Relaxed structures: F-43m CuI(110) on Fm-3m BaTe(100)

6 cells of CuI(110) on 6 of BaTe(100), with [1-1-2] along [001]; the film is strained by +1.6% and −4.2% in the plane and +1.7% along its normal. The learned potential PET-MAD placed the film on the substrate, for up to three pairs of terminations. DFT then relaxed up to 6 Å on each side of the interface, with the rest of the substrate held and the rest of the film rigid, and the same atoms of each slab alone.

The interface (36 Ba, 54 Cu, 54 I and 36 Te atoms), relaxed in r2SCAN+rVV10:
180
Lattice="4.9642 4.9642 0 -14.8927 14.8927 0 0 0 51.2" pbc="T T F"
Te 0.005 0.005 6.602
Te -4.959 4.969 6.602
Te 0.005 4.969 6.602
Te -9.924 9.933 6.602
Te -4.959 9.933 6.602
Te -9.924 14.898 6.602
Ba -2.476 2.485 6.681
Ba -7.44 7.449 6.681
Ba -2.476 7.449 6.681
Ba -12.404 12.414 6.681
Ba -7.44 12.414 6.681
Ba -12.404 17.378 6.681
Ba 0.007 0.006 10.082
Te -2.478 2.489 10.103
Te 2.486 2.489 10.103
Ba -4.958 4.97 10.082
Ba 0.007 4.97 10.082
Te -7.442 7.453 10.103
Te -2.478 7.453 10.103
Ba -9.922 9.934 10.082
Ba -4.958 9.934 10.082
Te -12.407 12.417 10.103
Te -7.442 12.417 10.103
Ba -9.922 14.898 10.082
Te 0 0 13.604
Ba -2.482 2.482 13.604
Ba 2.482 2.482 13.604
Te -4.964 4.964 13.604
Te 0 4.964 13.604
Ba -7.446 7.446 13.604
Ba -2.482 7.446 13.604
Te -9.928 9.928 13.604
Te -4.964 9.928 13.604
Ba -12.411 12.411 13.604
Ba -7.446 12.411 13.604
Te -9.928 14.893 13.604
Ba 0 0 17.115
Te -2.482 2.482 17.115
Te 2.482 2.482 17.115
Ba -4.964 4.964 17.115
Ba 0 4.964 17.115
Te -7.446 7.446 17.115
Te -2.482 7.446 17.115
Ba -9.928 9.928 17.115
Ba -4.964 9.928 17.115
Te -12.411 12.411 17.115
Te -7.446 12.411 17.115
Ba -9.928 14.893 17.115
Ba -7.494 12.361 20.493
Ba -2.53 12.357 20.527
Ba -2.492 7.437 20.629
Te -5.009 9.858 20.617
Ba -12.396 12.433 20.603
Te -5.006 14.821 20.614
Te -9.889 14.897 20.629
Ba -12.347 17.4 20.639
Te 0.028 0.066 20.67
Ba -2.423 2.519 20.696
Te 0.035 5.023 20.672
Te -0.001 9.907 20.655
Te -7.565 12.219 23.799
Te -2.722 12.249 23.879
Te -12.265 12.428 23.984
Te -2.611 7.413 24.134
Ba -5.145 9.764 24.126
Ba -5.135 14.792 24.122
Te -12.243 17.451 24.057
Ba 0.171 4.966 24.174
Ba -0.083 9.879 24.161
Ba -9.866 14.957 24.177
Ba -14.704 14.892 24.255
Te -2.423 2.638 24.417
Cu -7.416 11.606 26.177
Cu -7.095 7.276 26.264
Cu -2.1 7.874 26.564
Cu -1.81 3.486 26.777
I -7.704 13.945 27.196
I 0.298 1.908 27.307
I -0.624 5.878 27.369
I -6.856 9.529 27.412
I -1.247 10.18 27.422
I -8.909 17.722 27.541
Cu -9.854 19.724 28.846
Cu -8.569 15.529 29.122
I -2.961 3.506 29.274
I -3.65 7.78 29.268
I -10.082 11.214 29.331
I -4.532 12.106 29.337
I -11.21 15.102 29.421
Cu 1.682 1.825 29.471
I 2.626 4.312 29.497
Cu -4.65 5.439 29.543
Cu 0.858 6.187 29.457
Cu -12.167 12.644 29.495
Cu -6.441 13.985 29.491
Cu -5.321 9.698 29.611
Cu -1.551 3.753 31.432
Cu 4.318 4.565 31.396
Cu -2.329 7.925 31.476
Cu -3.137 12.048 31.485
Cu -9.682 15.326 31.469
I -0.485 6.102 31.635
I -6.953 9.422 31.584
I -1.231 10.269 31.588
Cu -8.843 11.168 31.566
I -7.808 13.565 31.611
I -8.684 17.701 31.647
I 0.337 1.963 31.66
Cu 1.903 2.105 33.712
I -2.84 3.626 33.711
I 2.952 4.453 33.711
Cu -4.715 5.414 33.712
Cu 1.076 6.242 33.712
I -3.667 7.763 33.711
Cu -5.543 9.551 33.712
I -10.286 11.072 33.711
I -4.495 11.9 33.711
Cu -12.162 12.861 33.712
Cu -6.37 13.688 33.712
I -11.114 15.209 33.711
I 0.469 1.971 35.862
Cu -1.406 3.76 35.863
Cu 4.385 4.587 35.863
I -0.358 6.108 35.862
Cu -2.233 7.896 35.863
I -6.977 9.418 35.862
I -1.185 10.245 35.862
Cu -8.852 11.206 35.863
Cu -3.061 12.033 35.863
I -7.804 13.554 35.862
Cu -9.68 15.343 35.863
I -8.632 17.691 35.862
Cu 1.903 2.105 38.014
I -2.84 3.626 38.014
I 2.952 4.453 38.014
Cu -4.715 5.414 38.014
Cu 1.076 6.242 38.014
I -3.667 7.763 38.014
Cu -5.543 9.551 38.014
I -10.286 11.072 38.014
I -4.495 11.9 38.014
Cu -12.162 12.861 38.014
Cu -6.37 13.688 38.014
I -11.114 15.209 38.014
I 0.428 1.975 40.13
I -0.399 6.111 40.13
I -7.018 9.421 40.13
I -1.227 10.248 40.13
I -7.845 13.558 40.13
I -8.673 17.695 40.13
Cu -1.441 3.757 40.23
Cu 4.351 4.584 40.23
Cu -2.268 7.894 40.23
Cu -8.887 11.203 40.23
Cu -3.096 12.031 40.23
Cu -9.715 15.34 40.23
I -2.975 3.571 42.263
I 2.817 4.398 42.263
I -3.802 7.707 42.263
I -10.421 11.017 42.263
I -4.63 11.844 42.263
I -11.249 15.154 42.263
Cu 1.654 1.96 42.441
Cu -4.965 5.27 42.441
Cu 0.827 6.097 42.441
Cu -5.792 9.407 42.441
Cu -12.411 12.716 42.441
Cu -6.62 13.544 42.441
Cu -0.763 4.121 43.417
Cu -7.382 7.431 43.417
Cu -1.59 8.258 43.417
Cu -8.209 11.568 43.417
Cu -14.828 14.877 43.417
Cu -9.036 15.704 43.417
I 0.373 2.181 44.629
I -0.454 6.318 44.629
I -7.073 9.627 44.629
I -1.282 10.455 44.629
I -7.901 13.764 44.629
I -8.728 17.901 44.629

The strained slab of F-43m CuI(110) alone (54 Cu and 54 I atoms), relaxed in r2SCAN+rVV10:
108
Lattice="4.9642 4.9642 0 -14.8927 14.8927 0 0 0 30.72" pbc="T T F"
I 0.393 2.185 6.595
I -0.439 6.321 6.592
I -7.048 9.632 6.589
I -1.262 10.452 6.597
I -7.881 13.771 6.59
I -8.709 17.899 6.598
Cu -0.745 4.123 7.805
Cu -7.368 7.435 7.801
Cu -1.571 8.258 7.816
Cu -8.191 11.572 7.799
Cu -14.805 14.88 7.81
Cu -9.01 15.707 7.818
Cu 1.676 1.951 8.783
Cu -4.944 5.253 8.784
Cu 0.845 6.085 8.78
Cu -5.775 9.4 8.782
Cu -12.389 12.707 8.786
Cu -6.604 13.543 8.782
I -2.949 3.56 8.965
I 2.843 4.39 8.966
I -3.782 7.697 8.963
I -10.389 11.013 8.968
I -4.608 11.841 8.967
I -11.222 15.146 8.962
Cu -1.416 3.746 11.003
Cu 4.374 4.575 11.004
Cu -2.246 7.883 10.996
Cu -8.862 11.193 11.008
Cu -3.074 12.02 11.003
Cu -9.692 15.331 11.001
I 0.454 1.965 11.095
I -0.377 6.101 11.095
I -6.994 9.411 11.095
I -1.204 10.239 11.096
I -7.822 13.551 11.094
I -8.649 17.686 11.095
Cu 1.923 2.097 13.213
I -2.821 3.618 13.213
I 2.971 4.446 13.213
Cu -4.696 5.407 13.213
Cu 1.095 6.234 13.213
I -3.648 7.755 13.213
Cu -5.523 9.543 13.213
I -10.267 11.065 13.213
I -4.475 11.892 13.213
Cu -12.142 12.853 13.213
Cu -6.351 13.68 13.213
I -11.094 15.201 13.213
I 0.489 1.964 15.364
Cu -1.387 3.752 15.365
Cu 4.405 4.579 15.365
I -0.338 6.1 15.364
Cu -2.214 7.889 15.365
I -6.957 9.41 15.364
I -1.166 10.237 15.364
Cu -8.833 11.198 15.365
Cu -3.041 12.026 15.365
I -7.785 13.547 15.364
Cu -9.66 15.335 15.365
I -8.612 17.684 15.364
Cu 1.923 2.097 17.516
I -2.821 3.618 17.516
I 2.971 4.446 17.516
Cu -4.696 5.407 17.516
Cu 1.095 6.234 17.516
I -3.648 7.755 17.516
Cu -5.523 9.543 17.516
I -10.267 11.065 17.516
I -4.475 11.892 17.516
Cu -12.142 12.853 17.516
Cu -6.351 13.68 17.516
I -11.094 15.201 17.516
I 0.448 1.967 19.632
I -0.38 6.104 19.632
I -6.999 9.413 19.632
I -1.207 10.241 19.632
I -7.826 13.55 19.632
I -8.653 17.687 19.632
Cu -1.421 3.749 19.732
Cu 4.37 4.577 19.732
Cu -2.249 7.886 19.732
Cu -8.868 11.195 19.732
Cu -3.076 12.023 19.732
Cu -9.695 15.332 19.732
I -2.956 3.563 21.765
I 2.836 4.39 21.765
I -3.783 7.7 21.765
I -10.402 11.009 21.765
I -4.61 11.836 21.765
I -11.229 15.146 21.765
Cu 1.673 1.953 21.942
Cu -4.945 5.262 21.942
Cu 0.846 6.09 21.942
Cu -5.773 9.399 21.942
Cu -12.392 12.709 21.942
Cu -6.6 13.536 21.942
Cu -0.743 4.114 22.919
Cu -7.362 7.423 22.919
Cu -1.571 8.251 22.919
Cu -8.19 11.56 22.919
Cu -14.809 14.87 22.919
Cu -9.017 15.697 22.919
I 0.392 2.173 24.131
I -0.435 6.31 24.131
I -7.054 9.62 24.131
I -1.262 10.447 24.131
I -7.881 13.757 24.131
I -8.709 17.893 24.131
